Relaxed structures from a DFT study of these cases:
- the reaction NH2* + MeSO3H → O3SMe* + NH3 (MeSO3H = methanesulfonic acid) on amorphous Si3N4 with 4.3 NH2 and 4.3 NH per nm²
- the reaction MeSO3H → O3SMe* + H* (by O-H scission, opening one of the surface's Si-N bonds; MeSO3H = methanesulfonic acid) on amorphous Si3N4 with 4.3 NH2 and 4.3 NH per nm²
- the reaction MeSO3H → CH3SO3* + H* (MeSO3H = methanesulfonic acid) on amorphous Si3N4 with 4.3 NH2 and 4.3 NH per nm²
- methanesulfonic acid adsorbed on amorphous Si3N4 with 4.3 NH2 and 4.3 NH per nm²

They can include metastable forms and reference structures, such as a clean host or a free molecule. Learned potentials proposed many of the starting structures, and made any amorphous part.

A slab (CH32N46O3SSi31), relaxed in r2SCAN+rVV10 with the first 39 atoms held:
114
Lattice="10.7284 0 0 0.5929 10.8538 0 0 0 27.5" pbc="T T F"
H 2.188 4.547 6
H 5.754 2.33 6.18
H 10.494 4.26 6.169
H 3.997 7.335 6.398
H 6.981 8.052 6.418
H 3.483 2.948 6.589
H 6.258 10.457 6.727
H 5.228 4.858 6.786
Si 1.007 4.578 6.898
H 1.956 8.568 7.009
H 10.335 1.802 7.178
N 3.734 6.919 7.282
Si 5.192 1.868 7.478
N 3.711 2.662 7.536
N 8.811 6.255 7.483
H 2.967 10.382 7.474
N 5.474 0.144 7.553
H 8.732 0.884 7.606
H 11.187 8.916 7.608
N 0.959 6.191 7.706
Si 7.428 7.49 7.714
N 8.138 0.096 7.828
Si 4.791 5.75 7.882
Si 2.231 7.385 7.867
N 10.335 8.554 8.019
N 1.193 3.546 8.276
Si 10.277 6.88 8.401
N 3.258 10.443 8.433
Si 10.619 2.415 8.501
N 6.178 6.616 8.522
Si 6.696 0.455 8.708
N 6.376 2.136 8.84
Si 2.89 3.427 8.774
Si 9.291 9.658 8.783
Si 8.696 4.95 8.914
N 7.897 8.588 8.904
N 9.094 3.269 8.985
N 3.942 4.813 9.137
N 2.371 7.853 9.543
Si 2.265 0.795 9.617
N 0.544 1.142 9.563
Si 3.486 9.261 9.631
Si 7.494 3.031 9.837
N 9.802 5.96 9.786
N 7.274 4.742 9.892
N 3.08 2.265 10.001
N 4.98 8.628 10.003
Si 6.638 8.919 10.041
Si 6.424 6.203 10.217
N 7.104 10.532 10.342
N 9.648 10.528 10.309
Si 3.919 5.097 10.82
N 3.426 10.56 10.809
Si 10.527 0.27 10.896
Si 1.965 7.073 11.1
N 7.03 7.595 11.108
N 5.009 6.284 11.234
N 2.298 5.349 11.283
Si 10.036 5.748 11.449
N 7.778 2.462 11.458
Si 8.429 10.342 11.505
Si 3.651 2.45 11.626
N 4.635 3.797 11.615
Si 4.705 7.94 11.622
N 0.969 9.689 11.615
N 11.109 7.061 11.745
N 10.52 4.108 11.821
N 3.034 7.996 12.14
N 4.734 1.266 12.239
N 10.473 1.361 12.266
Si 9.419 2.775 12.271
Si 4.374 10.702 12.266
Si 1.451 4.261 12.382
Si 10.642 8.579 12.418
N 8.97 8.87 12.356
Si 6.442 1.769 12.544
H 5.002 4.104 12.507
N 8.73 6.033 12.516
Si 7.927 7.523 12.547
N 2.22 2.699 12.587
N 5.253 9.275 12.599
Si 2.146 9.365 12.845
N 7.381 0.387 12.892
Si 1.261 1.397 13.22
H 8.594 5.331 13.237
N 2.939 10.837 13.32
H 5.802 9.13 13.44
H 7.858 10.675 13.72
N 6.199 2.769 13.925
N 8.977 3.219 13.893
N 1.533 5.002 13.946
H 1.415 6.007 13.95
N 0.861 8.803 13.877
N 7.078 7.693 14.049
H 6.751 3.6 14.072
H 5.24 2.901 14.206
H 6.415 6.96 14.275
H 8.403 2.544 14.387
H 9.815 3.355 14.45
O 4.806 5.692 14.434
H 0.992 8.126 14.614
H 0.937 4.59 14.654
N 0.757 1.818 14.831
H 7.701 7.82 14.836
H 10.672 1.287 15.122
H 1.489 1.634 15.507
H 2.946 3.966 15.56
S 4.121 5.935 15.667
O 3.09 6.923 15.775
C 3.609 4.382 16.32
H 4.498 3.77 16.463
O 5.26 6.351 16.734
H 4.955 7.162 17.164
H 3.087 4.548 17.26

A slab (H28N46Si31), relaxed in r2SCAN+rVV10 with the first 39 atoms held:
105
Lattice="10.7284 0 0 0.5929 10.8538 0 0 0 27.5" pbc="T T F"
H 2.188 4.547 6
H 5.754 2.33 6.18
H 10.494 4.26 6.169
H 3.997 7.335 6.398
H 6.981 8.052 6.418
H 3.483 2.948 6.589
H 6.258 10.457 6.727
H 5.228 4.858 6.786
Si 1.007 4.578 6.898
H 1.956 8.568 7.009
H 10.335 1.802 7.178
N 3.734 6.919 7.282
Si 5.192 1.868 7.478
N 3.711 2.662 7.536
N 8.811 6.255 7.483
H 2.967 10.382 7.474
N 5.474 0.144 7.553
H 8.732 0.884 7.606
H 11.187 8.916 7.608
N 0.959 6.191 7.706
Si 7.428 7.49 7.714
N 8.138 0.096 7.828
Si 4.791 5.75 7.882
Si 2.231 7.385 7.867
N 10.335 8.554 8.019
N 1.193 3.546 8.276
Si 10.277 6.88 8.401
N 3.258 10.443 8.433
Si 10.619 2.415 8.501
N 6.178 6.616 8.522
Si 6.696 0.455 8.708
N 6.376 2.136 8.84
Si 2.89 3.427 8.774
Si 9.291 9.658 8.783
Si 8.696 4.95 8.914
N 7.897 8.588 8.904
N 9.094 3.269 8.985
N 3.942 4.813 9.137
N 2.371 7.853 9.543
Si 2.254 0.796 9.612
N 0.534 1.143 9.567
Si 3.473 9.262 9.639
Si 7.492 3.033 9.843
N 9.797 5.969 9.789
N 7.276 4.75 9.899
N 3.076 2.262 9.994
N 4.974 8.641 9.992
Si 6.623 8.929 10.009
Si 6.405 6.203 10.218
N 7.101 10.532 10.34
N 9.648 10.518 10.304
Si 3.915 5.084 10.821
N 3.395 10.565 10.811
Si 10.522 0.264 10.901
Si 1.999 7.075 11.111
N 6.943 7.638 11.144
N 4.995 6.275 11.228
N 2.299 5.344 11.275
Si 10.055 5.749 11.45
N 7.771 2.463 11.466
Si 8.432 10.296 11.489
Si 3.642 2.438 11.621
N 4.634 3.779 11.609
Si 4.776 7.948 11.631
N 0.956 9.678 11.618
N 10.53 4.11 11.814
N 0.411 7.046 11.758
N 3.075 8.023 12.139
N 4.719 1.245 12.226
N 10.451 1.352 12.277
Si 9.423 2.785 12.27
N 8.963 8.821 12.318
Si 4.325 10.701 12.278
Si 1.464 4.26 12.396
Si 10.637 8.555 12.413
Si 6.426 1.742 12.528
H 5.025 4.056 12.501
N 8.757 6.04 12.525
N 2.21 2.685 12.575
Si 7.894 7.488 12.563
N 5.222 9.285 12.694
H 6.186 9.575 12.831
N 7.273 0.285 12.858
Si 2.132 9.356 12.851
H 8.512 5.269 13.14
Si 1.244 1.4 13.23
N 2.906 10.833 13.328
H 8.147 10.832 13.776
N 6.223 2.737 13.905
N 8.987 3.26 13.882
N 0.844 8.795 13.877
N 1.6 4.965 13.957
N 6.971 7.41 13.999
H 6.786 3.553 14.083
H 1.282 5.916 14.076
H 6.214 8.033 14.229
H 8.443 2.599 14.423
H 5.321 2.765 14.354
H 9.823 3.48 14.413
H 0.944 8.131 14.629
H 1.352 4.386 14.747
N 0.76 1.852 14.829
H 7.402 7.012 14.818
H 10.691 1.332 15.176
H 1.51 1.746 15.502

A slab (CH32N46O3SSi31), relaxed in r2SCAN+rVV10 with the first 39 atoms held:
114
Lattice="10.7284 0 0 0.5929 10.8538 0 0 0 27.5" pbc="T T F"
H 2.188 4.547 6
H 5.754 2.33 6.18
H 10.494 4.26 6.169
H 3.997 7.335 6.398
H 6.981 8.052 6.418
H 3.483 2.948 6.589
H 6.258 10.457 6.727
H 5.228 4.858 6.786
Si 1.007 4.578 6.898
H 1.956 8.568 7.009
H 10.335 1.802 7.178
N 3.734 6.919 7.282
Si 5.192 1.868 7.478
N 3.711 2.662 7.536
N 8.811 6.255 7.483
H 2.967 10.382 7.474
N 5.474 0.144 7.553
H 8.732 0.884 7.606
H 11.187 8.916 7.608
N 0.959 6.191 7.706
Si 7.428 7.49 7.714
N 8.138 0.096 7.828
Si 4.791 5.75 7.882
Si 2.231 7.385 7.867
N 10.335 8.554 8.019
N 1.193 3.546 8.275
Si 10.277 6.88 8.401
N 3.258 10.443 8.433
Si 10.619 2.415 8.501
N 6.178 6.616 8.522
Si 6.696 0.455 8.708
N 6.376 2.136 8.839
Si 2.89 3.427 8.774
Si 9.291 9.658 8.783
Si 8.696 4.95 8.914
N 7.897 8.588 8.904
N 9.094 3.269 8.985
N 3.942 4.813 9.137
N 2.371 7.853 9.543
Si 2.217 0.797 9.61
N 0.507 1.107 9.596
Si 3.463 9.262 9.629
Si 7.5 3.033 9.829
N 9.801 5.98 9.791
N 7.266 4.74 9.873
N 3.052 2.259 9.999
N 4.981 8.707 10.008
Si 6.642 8.928 10.014
Si 6.397 6.187 10.204
N 7.139 10.536 10.325
N 9.729 10.41 10.369
Si 3.883 5.117 10.815
N 3.312 10.542 10.821
Si 10.551 0.215 11.039
Si 1.952 7.105 11.13
N 6.936 7.605 11.091
N 4.973 6.297 11.191
N 2.271 5.384 11.284
N 7.819 2.469 11.442
Si 10.018 5.774 11.456
Si 8.425 10.311 11.507
Si 3.653 2.485 11.611
N 4.626 3.828 11.582
Si 4.775 7.953 11.602
N 10.526 4.152 11.828
N 11.101 7.089 11.814
N 4.786 1.294 12.131
N 3.068 8.033 12.095
N 0.844 9.689 12.182
Si 4.421 10.751 12.19
N 10.53 1.417 12.282
Si 9.458 2.806 12.264
N 8.81 8.832 12.331
Si 1.451 4.308 12.421
N 8.643 6.004 12.447
Si 6.482 1.791 12.507
H 5.07 4.062 12.465
N 2.251 2.764 12.61
Si 7.794 7.471 12.556
Si 10.445 8.458 12.648
N 5.28 9.312 12.614
N 7.419 0.411 12.882
Si 2.35 9.396 12.924
H 8.571 5.323 13.196
N 2.465 0.087 13.288
Si 1.322 1.444 13.254
H 5.178 9.169 13.618
H 7.78 10.671 13.667
N 6.19 2.862 13.804
N 9.023 3.225 13.9
N 1.483 4.99 14.008
N 6.876 7.31 13.991
H 6.901 3.471 14.174
H 0.855 5.761 14.202
N 10.332 8.055 14.323
H 8.599 2.474 14.434
H 5.376 2.752 14.386
H 9.838 3.548 14.41
H 6.438 8.049 14.513
O 2.246 8.736 14.519
H 7.126 6.55 14.604
H 1.45 4.304 14.752
H 9.627 8.562 14.838
N 0.821 1.71 14.878
H 11.16 7.947 14.881
H 10.601 1.43 15.08
O 4.52 8.985 15.447
H 1.429 1.28 15.566
S 3.118 8.947 15.788
H 3.051 6.603 15.897
C 2.802 7.406 16.59
O 2.591 10.017 16.581
H 1.751 7.366 16.87
H 3.43 7.376 17.478

A slab (CH29N45O3SSi31), relaxed in r2SCAN+rVV10 with the first 39 atoms held:
110
Lattice="10.7284 0 0 0.5929 10.8538 0 0 0 27.5" pbc="T T F"
H 2.188 4.547 6
H 5.754 2.33 6.18
H 10.494 4.26 6.169
H 3.997 7.335 6.398
H 6.981 8.052 6.418
H 3.483 2.948 6.589
H 6.258 10.457 6.727
H 5.228 4.858 6.786
Si 1.007 4.578 6.898
H 1.956 8.568 7.009
H 10.335 1.802 7.178
N 3.734 6.919 7.282
Si 5.192 1.868 7.478
N 3.711 2.662 7.536
N 8.811 6.255 7.483
H 2.967 10.382 7.474
N 5.474 0.144 7.553
H 8.732 0.884 7.606
H 11.187 8.916 7.608
N 0.959 6.191 7.706
Si 7.428 7.49 7.714
N 8.138 0.096 7.828
Si 4.791 5.75 7.882
Si 2.231 7.385 7.867
N 10.335 8.554 8.019
N 1.193 3.546 8.276
Si 10.277 6.88 8.401
N 3.258 10.443 8.433
Si 10.619 2.415 8.501
N 6.178 6.616 8.522
Si 6.696 0.455 8.708
N 6.376 2.136 8.84
Si 2.89 3.427 8.774
Si 9.291 9.658 8.783
Si 8.696 4.95 8.914
N 7.897 8.588 8.904
N 9.094 3.269 8.985
N 3.942 4.813 9.137
N 2.371 7.853 9.543
Si 2.264 0.795 9.615
N 0.54 1.136 9.561
Si 3.485 9.26 9.629
Si 7.498 3.028 9.844
N 9.796 5.97 9.784
N 7.275 4.741 9.893
N 3.083 2.259 9.994
N 4.979 8.628 9.999
Si 6.638 8.918 10.038
Si 6.423 6.199 10.216
N 7.102 10.531 10.345
N 9.643 10.52 10.315
Si 3.919 5.093 10.825
N 3.425 10.559 10.81
Si 10.523 0.264 10.892
Si 1.965 7.06 11.101
N 7.027 7.593 11.104
N 5.011 6.282 11.245
N 2.293 5.338 11.271
Si 10.032 5.745 11.441
N 7.793 2.463 11.467
Si 8.423 10.336 11.512
Si 3.663 2.448 11.618
N 4.636 3.793 11.603
Si 4.708 7.942 11.615
N 0.961 9.679 11.609
N 10.518 4.113 11.792
N 11.111 7.047 11.762
N 3.037 7.989 12.137
N 4.746 1.268 12.24
N 10.488 1.354 12.268
Si 9.437 2.779 12.286
Si 4.387 10.707 12.261
Si 1.436 4.249 12.381
Si 10.637 8.57 12.424
N 8.96 8.859 12.372
H 5.098 4.009 12.482
N 8.724 6.022 12.508
Si 7.918 7.507 12.545
Si 6.457 1.778 12.56
N 2.215 2.694 12.559
N 5.253 9.275 12.597
Si 2.144 9.356 12.829
N 7.388 0.385 12.899
Si 1.286 1.383 13.17
H 8.573 5.321 13.225
N 2.936 10.83 13.312
H 5.786 9.118 13.446
H 7.905 10.692 13.743
N 6.196 2.872 13.844
N 9.07 3.221 13.923
N 0.867 8.802 13.874
N 1.365 4.837 13.996
N 7.038 7.632 14.037
H 1.129 5.808 14.14
H 6.97 3.384 14.241
H 6.425 6.857 14.264
H 9.885 3.652 14.357
H 8.789 2.452 14.52
H 5.419 2.723 14.472
H 2.101 4.545 14.627
H 0.977 8.118 14.608
O 0.777 1.709 14.745
H 7.624 7.814 14.842
O 2.926 2.526 15.642
H 3.045 10.64 15.881
S 1.652 1.978 16.025
C 1.899 0.342 16.636
H 1.517 10.749 16.815
O 0.824 2.704 16.935
H 2.463 0.433 17.562

A slab (CH32N46O3SSi31), relaxed in r2SCAN+rVV10 with the first 39 atoms held:
114
Lattice="10.7284 0 0 0.5929 10.8538 0 0 0 27.5" pbc="T T F"
H 2.188 4.547 6
H 5.754 2.33 6.18
H 10.494 4.26 6.169
H 3.997 7.335 6.398
H 6.981 8.052 6.418
H 3.483 2.948 6.589
H 6.258 10.457 6.727
H 5.228 4.858 6.786
Si 1.007 4.578 6.898
H 1.956 8.568 7.009
H 10.335 1.802 7.178
N 3.734 6.919 7.282
Si 5.192 1.868 7.478
N 3.711 2.662 7.536
N 8.811 6.255 7.483
H 2.967 10.382 7.474
N 5.474 0.144 7.553
H 8.732 0.884 7.606
H 11.187 8.916 7.608
N 0.959 6.191 7.706
Si 7.428 7.49 7.714
N 8.138 0.096 7.828
Si 4.791 5.75 7.882
Si 2.231 7.385 7.867
N 10.335 8.554 8.019
N 1.193 3.546 8.276
Si 10.277 6.88 8.401
N 3.258 10.443 8.433
Si 10.619 2.415 8.501
N 6.178 6.616 8.522
Si 6.696 0.455 8.708
N 6.376 2.136 8.84
Si 2.89 3.427 8.774
Si 9.291 9.658 8.783
Si 8.696 4.95 8.914
N 7.897 8.588 8.904
N 9.094 3.269 8.985
N 3.942 4.813 9.137
N 2.371 7.853 9.543
Si 2.263 0.794 9.62
N 0.542 1.137 9.554
Si 3.483 9.26 9.621
Si 7.496 3.027 9.842
N 9.791 5.975 9.783
N 7.276 4.742 9.894
N 3.07 2.265 10.01
N 4.981 8.63 9.971
Si 6.635 8.933 10.023
Si 6.415 6.194 10.214
N 7.1 10.537 10.341
N 9.642 10.535 10.305
Si 3.912 5.081 10.824
N 3.431 10.548 10.807
Si 10.525 0.274 10.888
Si 1.972 7.053 11.101
N 6.959 7.621 11.135
N 5 6.272 11.228
N 2.295 5.333 11.285
Si 10.037 5.744 11.438
N 7.786 2.455 11.459
Si 8.428 10.343 11.501
Si 3.645 2.451 11.642
N 4.634 3.788 11.607
Si 4.777 7.945 11.587
N 0.974 9.671 11.563
N 10.518 4.109 11.777
N 0.391 7.046 11.755
N 4.741 1.27 12.249
N 3.06 7.97 12.167
N 10.481 1.351 12.264
Si 9.435 2.777 12.276
N 8.971 8.855 12.326
Si 4.381 10.709 12.264
Si 1.423 4.25 12.407
Si 10.647 8.574 12.401
H 5.087 4.026 12.484
N 8.724 6.034 12.495
Si 7.922 7.519 12.544
Si 6.453 1.776 12.552
N 2.222 2.705 12.618
N 5.241 9.277 12.608
Si 2.137 9.391 12.806
N 7.374 0.374 12.892
H 8.555 5.32 13.198
Si 1.257 1.398 13.252
N 2.945 10.835 13.304
H 5.916 9.185 13.36
H 3.489 7.15 13.579
H 7.907 10.684 13.74
N 6.216 2.867 13.84
N 0.864 8.834 13.843
N 9.04 3.258 13.893
N 1.296 4.873 13.997
N 7.065 7.675 14.042
H 6.951 3.47 14.178
H 1.017 5.831 14.152
H 6.3 7.026 14.207
O 4.045 6.684 14.316
H 9.891 3.586 14.351
H 8.664 2.518 14.475
H 5.421 2.79 14.451
H 0.984 8.206 14.628
H 2.01 4.625 14.664
N 0.729 1.738 14.846
H 7.679 7.648 14.848
H 10.749 1.103 15.191
H 3.711 9.361 15.321
H 1.459 1.818 15.542
S 3.659 7.038 15.796
H 5.309 8.714 15.812
O 2.227 7.05 15.937
C 4.238 8.694 16.005
O 4.44 6.164 16.615
H 4.024 8.966 17.038

A slab (H28N46Si31), relaxed in r2SCAN+rVV10 with the first 39 atoms held:
105
Lattice="10.7284 0 0 0.5929 10.8538 0 0 0 27.5" pbc="T T F"
H 2.188 4.547 6
H 5.754 2.33 6.18
H 10.494 4.26 6.169
H 3.997 7.335 6.398
H 6.981 8.052 6.418
H 3.483 2.948 6.589
H 6.258 10.457 6.727
H 5.228 4.858 6.786
Si 1.007 4.578 6.898
H 1.956 8.568 7.009
H 10.335 1.802 7.178
N 3.734 6.919 7.282
Si 5.192 1.868 7.478
N 3.711 2.662 7.536
N 8.811 6.255 7.483
H 2.967 10.382 7.474
N 5.474 0.144 7.553
H 8.732 0.884 7.606
H 11.187 8.916 7.608
N 0.959 6.191 7.706
Si 7.428 7.49 7.714
N 8.138 0.096 7.828
Si 4.791 5.75 7.882
Si 2.231 7.385 7.867
N 10.335 8.554 8.019
N 1.193 3.546 8.276
Si 10.277 6.88 8.401
N 3.258 10.443 8.433
Si 10.619 2.415 8.501
N 6.178 6.616 8.522
Si 6.696 0.455 8.708
N 6.376 2.136 8.84
Si 2.89 3.427 8.774
Si 9.291 9.658 8.783
Si 8.696 4.95 8.914
N 7.897 8.588 8.904
N 9.094 3.269 8.985
N 3.942 4.813 9.137
N 2.371 7.853 9.543
Si 2.26 0.795 9.617
N 0.538 1.135 9.56
Si 3.486 9.261 9.627
Si 7.498 3.029 9.837
N 9.799 5.964 9.785
N 7.273 4.739 9.89
N 3.07 2.264 10.003
N 4.979 8.624 9.999
Si 6.639 8.916 10.039
Si 6.425 6.198 10.215
N 7.101 10.53 10.345
N 9.644 10.517 10.317
Si 3.917 5.096 10.823
N 3.428 10.558 10.806
Si 10.524 0.267 10.898
Si 1.962 7.067 11.099
N 7.038 7.587 11.096
N 5.013 6.282 11.248
N 2.291 5.345 11.269
Si 10.038 5.742 11.445
N 7.791 2.458 11.457
Si 8.424 10.338 11.511
Si 3.646 2.449 11.631
N 4.625 3.793 11.603
Si 4.701 7.942 11.614
N 0.965 9.682 11.614
N 10.53 4.11 11.804
N 11.109 7.054 11.756
N 3.034 7.987 12.146
N 4.741 1.271 12.244
N 10.479 1.356 12.267
Si 9.44 2.778 12.271
Si 4.381 10.704 12.26
Si 1.452 4.26 12.395
Si 10.636 8.574 12.423
N 8.957 8.863 12.377
Si 6.453 1.777 12.537
H 5.095 4.014 12.475
N 8.722 6.016 12.502
Si 7.921 7.504 12.539
N 2.218 2.697 12.602
N 5.267 9.275 12.583
Si 2.145 9.364 12.841
N 7.386 0.391 12.9
Si 1.264 1.387 13.236
H 8.609 5.335 13.244
N 2.951 10.826 13.315
H 5.757 9.113 13.456
H 7.84 10.667 13.716
N 6.208 2.889 13.817
N 9.04 3.226 13.905
N 0.86 8.807 13.876
N 1.434 4.977 13.965
H 1.619 5.967 14.034
N 7.036 7.625 14.033
H 6.974 3.439 14.177
H 6.411 6.855 14.246
H 9.874 3.571 14.375
H 8.674 2.463 14.464
H 5.448 2.745 14.463
H 0.95 8.131 14.62
H 1.866 4.462 14.716
N 0.768 1.751 14.849
H 7.628 7.782 14.839
H 10.656 1.261 15.129
H 1.485 1.543 15.533
